Relaxed structures: amorphous Si15Te85

A learned potential made each cell by melting and quenching, and DFT then relaxed it at 0 K.

A cell of the glass, with its volume free (Si15Te85), relaxed in r2SCAN+rVV10:
100
Lattice="15.4322 0 0 0 15.4322 0 0 0 15.4322" pbc="T T T"
Te 8.867 2.945 0.08
Te 14.873 11.024 0.071
Te 11.424 4.005 0.231
Te 15.2 4.767 0.314
Te 3.183 6.597 0.283
Te 10.599 7.427 0.465
Te 13.89 0.96 0.646
Te 11.184 10.863 0.73
Si 7.966 14.566 0.79
Te 2.265 1.562 1.209
Te 6.152 0.89 1.276
Te 7.423 6.074 1.267
Te 10.276 15.15 1.621
Te 2.999 12.07 1.71
Te 7.201 12.32 1.666
Te 7.65 8.64 2.206
Si 7.853 2.469 2.337
Si 0.199 0.812 2.456
Te 0.388 7.791 2.648
Te 15.406 10.542 2.761
Te 9.786 11.602 2.998
Te 11.3 7.947 3.082
Te 0.159 13.799 3.271
Te 11.228 3.876 3.435
Te 6.874 4.471 3.517
Te 13.114 5.904 3.555
Te 4.311 7.635 3.716
Te 9.162 0.938 3.915
Te 3.878 2.532 4.398
Te 12.927 14.011 4.518
Te 15.15 2.058 4.567
Si 1.978 7.754 4.645
Te 4.907 11.063 5.206
Te 7.954 8.14 5.264
Te 2.355 14.209 5.375
Te 6.657 15.005 5.378
Si 1.954 1.329 5.52
Te 1.29 5.546 5.649
Si 5.511 8.639 5.704
Te 9.789 4.589 5.809
Te 8.939 12.67 6.018
Te 10.873 10.559 6.123
Te 1.469 9.692 6.24
Si 3.304 4.095 6.309
Te 11.765 0.918 6.387
Te 7.24 2.081 6.38
Te 13.414 12.381 6.678
Te 11.022 6.777 7.124
Te 14.587 8.539 7.249
Te 5.416 5.085 7.282
Te 4.6 14.528 7.318
Si 5.289 12.038 7.49
Te 2.092 2.398 7.823
Te 15.059 14.415 7.933
Te 8.498 7.428 8.047
Te 4.763 7.783 7.996
Te 10.074 2.638 8.099
Si 12.875 0.035 8.512
Te 7.568 12.038 8.546
Te 0 6.229 8.637
Te 10.845 9.896 8.849
Te 12.461 4.081 8.873
Te 3.784 10.834 9.104
Te 10.955 13.987 9.281
Te 13.476 1.844 10.215
Te 12.482 11.834 10.19
Te 2.065 14.697 10.169
Te 5.879 1.238 10.39
Te 3.227 4.671 10.522
Te 9.954 1.232 10.893
Te 7.235 5.098 10.878
Te 5.66 11.524 11.031
Te 14.111 6.095 11.071
Si 5.37 3.512 11.356
Te 7.856 9.331 11.506
Te 10.225 7.652 11.802
Te 9.708 3.859 11.876
Te 0.273 11.129 11.888
Si 0.556 13.619 11.936
Te 13.712 14.61 12.022
Te 4.144 15.246 12.044
Te 0.762 2.127 12.716
Te 0.483 7.557 12.676
Si 2.465 3.995 12.844
Te 12.155 9.392 12.758
Te 9.715 12.928 12.865
Te 2.847 10.349 13.172
Te 11.787 2.317 13.36
Te 7.912 14.878 13.718
Te 4.73 3.4 13.828
Te 5.227 7.03 13.879
Te 7.642 10.669 13.909
Si 1.465 5.719 14.106
Te 1.695 14.208 14.118
Te 13.095 7.486 14.584
Te 11.865 13.045 14.599
Si 1.777 11.803 14.949
Te 5.188 9.599 14.982
Si 0.343 2.364 15.174
Te 4.902 13.169 15.416

A cell of the glass, with its volume free (Si15Te85), relaxed in r2SCAN+rVV10:
100
Lattice="15.2969 0 0 0 15.2969 0 0 0 15.2969" pbc="T T T"
Te 3.52 14.964 0.004
Te 0.281 12.899 0.086
Te 1.283 1.162 0.647
Te 5.168 5.423 0.766
Te 11.664 12.888 0.799
Si 10.229 5.601 1.109
Te 8.614 7.541 1.258
Te 8.682 14.194 1.531
Te 1.03 5.223 1.666
Si 4.436 7.675 1.656
Te 9.253 3.405 1.832
Te 1.933 7.957 1.872
Te 13.462 2.536 2.004
Te 12.488 5.914 2.258
Te 3.235 10.813 2.438
Te 6.055 14.028 2.548
Te 3.743 3.807 2.59
Te 12.614 8.897 2.604
Te 9.169 11.675 2.595
Te 0.347 11.789 2.66
Te 12.759 12.117 3.178
Te 6.454 11.523 3.533
Te 5.879 2.305 3.721
Te 5.504 7.944 3.979
Te 0.189 0.195 4.349
Si 9.53 3.898 4.291
Te 0.248 4.936 4.326
Te 12.836 1.235 4.35
Te 2.979 13.809 4.598
Te 9.911 9.059 4.653
Te 11.615 5.158 5.016
Te 13.99 8.657 5.013
Te 7.828 5.579 5.099
Te 9.335 1.509 5.177
Te 1.938 2.93 5.29
Te 3.38 9.194 5.267
Si 6.024 3.906 5.664
Te 4.141 0.516 6.101
Te 3.83 4.943 6.333
Te 7.842 9.926 6.395
Te 11.999 9.868 6.55
Te 1.003 12.28 6.641
Te 6.911 14.139 6.587
Si 14.962 14.434 6.605
Te 12.446 13.991 6.718
Te 4.509 11.051 7.176
Te 9.014 12.364 7.235
Si 9.134 2.42 7.524
Te 1.268 7.496 7.679
Te 10.72 4.377 7.785
Te 6.658 2.884 7.868
Te 13.353 2.473 8.072
Te 0.015 4.897 8.082
Te 6.587 7.586 8.22
Te 14.459 10.763 8.359
Te 0.269 0.577 8.571
Te 3.365 15.154 8.763
Si 4.791 9.245 8.934
Te 5.701 13.487 8.996
Te 12.828 12.847 9.208
Te 9.742 0.742 9.325
Si 3.027 7.697 9.412
Te 4.647 5.639 9.589
Te 12.994 7.339 10.05
Te 10.32 9.936 10.345
Si 14.402 5.256 10.422
Te 8.828 4.585 10.733
Te 13.239 3.013 10.862
Te 9.069 12.332 10.885
Te 5.537 10.438 11.037
Si 8.414 2.08 11.052
Te 5.923 1.624 11.162
Te 2.942 11.496 11.325
Te 8.739 8.049 11.685
Te 1.943 8.106 11.674
Te 3.278 14.153 11.764
Te 1.995 2.223 11.928
Si 0.579 5.989 12.153
Te 5.123 6.651 12.177
Si 12.784 8.095 12.441
Te 14.975 14.435 12.383
Te 12.225 14.71 12.542
Te 12.905 10.601 12.789
Te 7.335 5.16 13.017
Si 6.684 0.525 13.292
Te 9.122 1.17 13.323
Si 10.664 7.555 13.271
Te 2.199 4.52 13.433
Te 6.252 13.292 13.395
Si 0.32 1.309 13.572
Te 8.842 12.386 13.664
Te 0.252 10.603 13.833
Te 13.766 2.958 14.012
Te 10.695 5.114 13.979
Te 14.38 6.881 13.984
Te 5.444 9.092 15.041
Te 3.506 11.086 14.968
Te 12.451 0.581 15.211
Te 5.544 1.603 15.275
Te 10.523 9.13 15.265

A cell of the glass, with its volume free (Si15Te85), relaxed in r2SCAN+rVV10:
100
Lattice="15.3655 0 0 0 15.3655 0 0 0 15.3655" pbc="T T T"
Si 1.633 1.634 0.038
Te 15.043 12.85 0.023
Te 1.821 4.176 0.087
Te 9.75 5.239 0.125
Te 2.325 7.593 0.152
Te 4.591 11.097 0.411
Te 14.012 7.062 0.561
Te 7.655 2.15 0.998
Te 4.677 5.599 0.977
Te 6.811 7.45 0.98
Si 13.961 1.227 1.123
Te 8.596 11.531 1.237
Si 6.975 15.133 1.606
Te 13.046 3.525 1.759
Te 1.119 11.537 1.926
Te 4.504 14.69 1.877
Te 12.198 14.889 1.864
Te 0.789 0.807 2.314
Te 12.7 10.204 2.765
Te 5.758 10.796 2.909
Te 15.017 7.542 3.114
Te 9.981 7.602 3.423
Te 5.956 2.569 3.479
Te 1.113 5.223 3.517
Si 14.547 11.819 3.494
Te 3.692 6.283 3.645
Te 9.587 12.701 3.58
Si 7.974 14.643 3.714
Te 13.659 14.097 4.073
Te 6.759 5.19 4.307
Te 3.535 9.935 4.392
Te 9.843 0.712 4.607
Te 9.402 4.625 4.935
Te 2.721 1.796 5.03
Te 14.288 2.357 5.29
Te 7.304 8.24 5.291
Te 6.034 14.26 5.369
Te 2.61 12.365 5.499
Si 11.004 7.681 5.658
Te 0.114 11.141 5.743
Te 12.548 5.729 6.142
Te 12.665 9.585 6.14
Te 1.141 7.184 6.207
Te 5.249 1.885 6.278
Te 8.715 2.371 6.526
Si 0.879 1.755 6.774
Si 14.096 7.562 6.902
Te 4.665 4.621 7.035
Te 5.103 8.522 7.152
Te 8.532 11.489 7.189
Te 9.219 8.027 7.45
Te 11.845 13.288 7.472
Te 12.733 2.141 7.587
Te 7.656 14.124 7.626
Te 0.472 14.755 7.59
Si 13.393 15.144 8.215
Te 1.846 8.673 8.442
Te 0.847 3.504 8.612
Te 6.919 4.987 8.666
Te 3.117 11.86 8.959
Te 3.571 14.64 9.346
Te 3.466 3.255 9.374
Te 14.399 7.91 9.386
Te 10.655 4.992 9.626
Te 5.963 7.416 9.588
Te 11.436 7.659 9.734
Te 8.114 10.912 9.864
Si 11.513 13.066 9.983
Te 14.999 11.453 10.085
Te 6.584 1.578 10.21
Te 9.357 1.635 10.443
Te 9.087 13.373 10.734
Te 12.822 15.152 10.69
Te 12.889 3.818 10.831
Te 12.416 11.019 11.122
Te 5.589 14.463 11.229
Te 1.305 5.888 11.601
Te 2.673 8.475 11.642
Te 4.032 11.39 11.589
Te 0.246 13.519 11.783
Te 2.616 2.046 12.124
Te 9.391 5.203 12.675
Te 9.592 8.931 12.679
Si 9.207 2.649 12.767
Si 2.689 4.375 13.049
Te 5.05 5.411 13.141
Te 13.359 5.079 13.215
Te 7.401 10.43 13.535
Te 1.81 11.937 13.488
Te 6.939 1.887 13.627
Si 4.005 7.705 13.642
Te 14.867 1.152 14.1
Te 11.093 1.611 14.105
Te 0.04 8.896 14.366
Te 3.705 0.419 14.638
Si 5.667 9.015 14.723
Te 11.249 8.329 14.82
Si 11.84 3.885 14.931
Te 8.222 13.88 15.164
Te 12.608 10.934 15.363

A cell of the glass, with its volume free (Si15Te85), relaxed in r2SCAN+rVV10:
100
Lattice="15.2915 0 0 0 15.2915 0 0 0 15.2915" pbc="T T T"
Te 4.231 4.861 0.086
Te 6.502 12.982 0.237
Te 9.289 9.736 0.387
Si 8.861 12.18 0.845
Te 13.533 11.915 0.95
Te 5.856 7.34 0.982
Te 5.356 2.315 1.114
Te 11.189 0.115 1.294
Te 14.98 0.174 1.273
Te 1.143 7.713 1.319
Te 13.741 9.141 1.415
Si 2.16 0.3 1.66
Te 14.567 2.872 1.697
Te 10.28 3.572 1.693
Te 10.374 6.333 1.926
Te 2.849 13.196 1.978
Te 6.917 15.058 2.005
Te 2.399 5.339 2.297
Te 6.978 9.653 2.397
Te 7.083 4.102 3.332
Si 5.981 6.355 3.306
Te 9.091 12.321 3.347
Te 13.576 5.986 3.441
Te 2.716 1.866 3.63
Si 10.493 14.417 3.551
Te 2.316 9.411 3.671
Te 0.994 11.938 3.711
Si 0.304 2.679 4.017
Te 11.426 2.673 4.048
Te 11.784 9.548 4.234
Te 3.719 6.525 4.507
Te 12.688 13.59 4.58
Te 7.493 7.915 4.66
Te 5.372 14.614 4.681
Te 9.381 0.936 4.947
Te 0.135 4.91 5.233
Si 12.378 7.312 5.307
Te 0.009 0.871 5.744
Te 3.534 10.901 5.87
Te 6.179 3.381 6
Te 10.426 5.934 6.21
Te 14.38 10.421 6.153
Te 7.506 13.753 6.233
Te 9.927 9.999 6.298
Te 3.376 14.347 6.788
Te 12.895 1.644 7
Te 4.836 8.644 7.036
Te 7.195 5.7 7.112
Te 12.071 14.089 7.192
Te 13.893 7.742 7.291
Te 2.909 1.711 7.487
Te 12.529 5.066 7.94
Te 2.247 7.86 7.934
Te 1.187 10.786 8.089
Te 11.627 11.156 8.166
Te 0.194 13.765 8.413
Te 7.274 10.603 8.453
Te 3.897 5.209 8.67
Te 6.311 14.698 8.82
Te 5.151 2.628 8.913
Te 0.148 3.752 8.937
Te 8.93 0.186 9.358
Te 8.29 8.225 9.451
Te 9.382 12.069 9.641
Te 12.558 1.26 10.096
Si 1.994 4.894 10.3
Te 1.789 14.976 10.266
Te 11.325 6.06 10.361
Te 8.501 2.685 10.486
Te 14.767 10.51 10.532
Te 3.632 11.332 10.521
Te 1.095 7.245 10.741
Si 14.085 3.086 10.953
Te 5.371 15.259 11.678
Si 7.342 8.339 11.788
Si 1.444 11.423 11.833
Si 12.999 4.951 11.903
Te 4.929 7.624 12.033
Te 2.643 3.32 12.088
Te 12.933 13.315 12.078
Si 6.796 1.899 12.228
Si 4.785 10.126 12.45
Te 7.217 10.786 12.508
Te 5.884 4.256 12.739
Te 1.234 13.769 12.719
Te 0.052 2.055 12.892
Te 9.289 7.138 12.938
Te 9.259 14.447 12.926
Te 12.61 0.713 13.008
Te 14.825 6.317 12.995
Te 11.023 10.166 13.256
Te 8.717 4.436 13.564
Te 1.377 9.837 13.774
Te 11.88 4.072 14.013
Si 12.065 12.2 14.187
Te 8.146 1.301 14.337
Te 3.81 10.786 14.667
Te 3.542 0.774 14.879
Si 10.381 13.57 15.029
Te 12.426 6.753 15.256

A cell of the glass, with its volume free (Si15Te85), relaxed in r2SCAN+rVV10:
100
Lattice="15.4163 0 0 0 15.4163 0 0 0 15.4163" pbc="T T T"
Si 12.194 8.54 0.231
Te 5.879 15.231 0.193
Te 9.926 14.31 0.31
Si 8.198 0.745 0.394
Te 4.869 4.007 0.474
Te 2.669 14.041 0.518
Te 11.503 6.137 0.669
Si 11.712 0.598 0.892
Te 7.485 4.807 0.93
Te 7.707 7.565 1.031
Te 14.817 6.52 1.662
Te 12.211 11.911 1.928
Te 13.801 9.378 1.991
Te 10.793 2.641 2.12
Te 1.357 2.438 2.389
Te 13.413 14.922 2.418
Te 5.055 10.404 2.623
Te 8.217 1.588 2.807
Te 14 2.257 2.755
Te 8.157 11.622 2.827
Te 2.307 9.99 3.113
Te 4.422 3.526 3.2
Te 1.752 6.431 3.187
Te 10.674 6.637 3.253
Te 6.264 8.028 3.366
Te 5.163 0.921 3.513
Te 1.205 14.53 3.723
Te 13.208 5.738 4.234
Te 10.675 11.819 4.227
Te 7.465 13.899 4.25
Te 0.281 12.062 4.594
Te 0.865 4.527 5.081
Te 2.369 8.511 5.489
Te 5.075 13.258 5.492
Te 12.101 1.633 5.614
Te 7.64 4.427 5.809
Te 13.223 12.869 5.871
Te 2.388 0.369 5.952
Te 5.07 5.376 6.07
Te 13.559 9.059 6.116
Te 6.16 9.896 6.266
Te 8.998 6.903 6.611
Te 12.344 5.311 6.96
Te 9.783 9.86 7.131
Te 9.929 1.631 7.311
Te 14.167 2.533 7.254
Te 3.633 10.225 7.371
Te 1.015 5.982 7.456
Te 0.203 0.164 7.609
Te 6.395 1.395 7.607
Si 14.091 7.033 7.562
Si 13.735 11.109 7.634
Si 5.91 14.344 7.699
Si 7.026 8.048 7.783
Te 8.099 13.064 7.922
Te 0.662 11.808 8.372
Te 3.885 2.416 8.551
Te 5.287 6.446 8.678
Te 10.085 14.732 8.872
Te 4.029 13.713 9.294
Te 8.361 9.35 9.508
Te 12.099 11.474 9.522
Te 8.231 4.669 9.642
Te 11.252 7.884 9.87
Te 10.955 3.95 10.048
Te 14.073 7.583 9.984
Te 1.065 3.016 10.177
Si 3.998 0.609 10.329
Te 13.294 0.12 10.465
Si 13.503 13.031 10.945
Te 0.345 11.94 11.138
Te 1.836 6.996 11.307
Te 3.831 10.135 11.414
Te 5.889 8.113 11.534
Te 6.128 1.001 11.625
Te 1.896 0.754 11.745
Si 1.899 4.547 12.011
Te 9.605 0.699 12.064
Te 7.817 5.645 12.127
Si 11.329 7.359 12.345
Te 4.42 4.283 12.444
Te 11.588 4.82 12.579
Si 4 6.766 12.571
Te 7.15 12.382 12.633
Si 11.979 15.406 12.652
Te 12.202 12.908 13.117
Te 3.382 13.706 13.173
Si 5.825 14.462 13.2
Te 9.231 8.34 13.403
Te 13.415 8.325 13.437
Si 3.845 10.073 13.916
Te 8.898 2.505 14.119
Te 0.595 4.376 14.157
Te 13.058 1.494 14.336
Te 6.027 11.139 14.844
Te 3.846 7.693 14.916
Te 1.53 10.226 14.975
Te 1.771 2.005 15.09
Te 0.357 12.793 15.089
Te 10.323 10.198 15.346

A cell of the glass, with its volume free (Si15Te85), relaxed in r2SCAN+rVV10:
100
Lattice="15.3651 0 0 0 15.3651 0 0 0 15.3651" pbc="T T T"
Te 13.847 14.32 0.227
Te 8.845 10.192 0.298
Si 3.848 2.753 0.381
Te 4.326 6.807 0.375
Te 10.982 2.132 0.55
Te 15.23 8.433 0.688
Te 4.503 12.035 1.103
Te 1.311 15.006 1.093
Te 7.544 2.463 1.391
Te 3.983 0.682 1.859
Te 8.067 5.111 1.89
Si 10.096 13.951 1.943
Te 3.502 4.651 1.997
Te 11.137 7.5 2.043
Te 5.343 8.35 2.363
Te 15.102 10.699 2.384
Te 14.36 4.747 2.57
Te 2.721 9.663 2.663
Te 11.445 11.93 2.685
Te 7.702 13.631 2.709
Si 15.055 7.167 2.847
Te 10.936 0.774 2.926
Te 15.1 0.732 3.16
Te 8.914 8.517 3.534
Te 10.623 5.101 4.177
Te 13.43 8.697 4.206
Te 1.735 7.093 4.34
Te 5.641 1.636 4.503
Te 6.429 5.435 4.6
Te 5.752 11.374 4.98
Te 15.123 12.835 4.978
Te 2.602 3.157 5.137
Si 8.652 6.582 5.117
Si 10.951 12.501 5.09
Te 3.037 10.941 5.2
Te 8.951 14.021 5.288
Te 1.308 0.719 5.395
Te 0.349 4.827 5.479
Te 6.235 8.753 5.728
Te 12.586 6.426 5.783
Te 12.8 14.092 5.787
Te 12.945 2.489 5.96
Te 5.09 14.798 5.994
Te 10.059 3.021 6.156
Te 6.925 3.431 6.569
Te 10.97 10.437 6.586
Te 15.082 10.667 6.719
Te 9.067 6.825 7.603
Si 7.62 8.885 7.865
Te 3.684 0.666 8.127
Te 3.738 5.869 8.117
Te 8.847 11.074 8.196
Si 12.735 1.626 8.277
Te 7.623 0.921 8.38
Te 3.455 11.731 8.402
Te 2 7.958 8.598
Te 13.977 5.487 8.839
Te 13.09 8.162 8.921
Te 11.376 14.915 8.895
Te 0.588 11.688 9.124
Te 15.019 1.717 9.22
Te 11.15 3.396 9.411
Si 3.792 13.924 9.542
Si 9.707 1.246 9.787
Si 5.213 6.584 10.04
Te 6.331 8.867 10.023
Te 12.94 11.463 10.313
Te 6.889 4.721 10.394
Si 6.608 0.679 10.719
Te 6.019 13.586 10.717
Si 1.481 7.269 10.982
Si 13.471 9.138 11.208
Te 1.873 14.195 11.233
Te 15.18 5.371 11.368
Te 4.577 2.083 11.461
Te 10.632 6.131 11.466
Te 14.209 1.119 11.816
Te 8.689 1.181 12.094
Te 12.229 3.236 12.055
Te 3.696 6.655 12.099
Te 9.008 11.673 12.104
Te 0.463 9.256 12.205
Te 3.66 11.153 12.451
Te 8.191 5.78 12.73
Te 13.594 13.176 12.782
Te 11.723 8.389 12.919
Te 3.59 15.339 13.097
Te 5.558 9.615 13.626
Te 1.973 2.789 13.953
Si 7.326 11.37 14.015
Si 10.305 11.71 14.281
Te 6.038 2.739 14.413
Te 0.993 5.385 14.384
Te 12.746 10.984 14.374
Te 2.401 12.32 14.763
Te 10.178 14.181 14.802
Te 13.677 5.126 15.145
Te 6.452 13.557 15.083
Te 13.65 1.749 15.159
Te 10.052 5.877 15.316
